Relaxed structures: F-43m NbRuSb(110) on Fm-3m GeTe(110)

1 cell of NbRuSb(110) on 1 of GeTe(110), with [1-10] along [1-10]; the film is strained by −3.3% and −3.3% in the plane and +3.5% along its normal. The learned potential PET-MAD placed the film on the substrate, for up to three pairs of terminations. DFT then relaxed up to 6 Å on each side of the interface, with the rest of the substrate held and the rest of the film rigid, and the same atoms of each slab alone.

The strained slab of F-43m NbRuSb(110) alone (11 Nb, 11 Ru and 11 Sb atoms), relaxed in r2SCAN+rVV10:
33
Lattice="4.2036 0 0 0 5.9447 0 0 0 35.84" pbc="T T F"
Sb 2.105 5.322 6.449
Ru 0.003 1.067 6.847
Nb 2.105 2.519 6.862
Ru 2.105 4.05 8.917
Nb 0.003 5.581 8.878
Sb 0.003 2.549 8.995
Ru 0.003 1.1 11.191
Nb 2.105 2.579 11.196
Sb 2.105 5.491 11.163
Sb 0.003 2.519 13.424
Ru 2.104 4.071 13.422
Nb 0.003 5.546 13.419
Ru 0.002 1.099 15.672
Nb 2.105 2.573 15.669
Sb 2.104 5.492 15.673
Sb 0.003 2.519 17.922
Ru 2.104 4.071 17.921
Nb 0.003 5.546 17.918
Ru 0.002 1.099 20.17
Nb 2.105 2.573 20.167
Sb 2.104 5.492 20.171
Sb 0.003 2.519 22.421
Ru 2.104 4.071 22.419
Nb 0.003 5.546 22.416
Ru 0.001 1.093 24.641
Nb 2.104 2.565 24.636
Sb 2.103 5.485 24.682
Sb 0 2.518 26.856
Ru 2.101 4.032 26.9
Nb 0.001 5.54 26.957
Ru 0.003 1.087 29.016
Nb 2.103 2.517 29.015
Sb 2.103 5.378 29.322
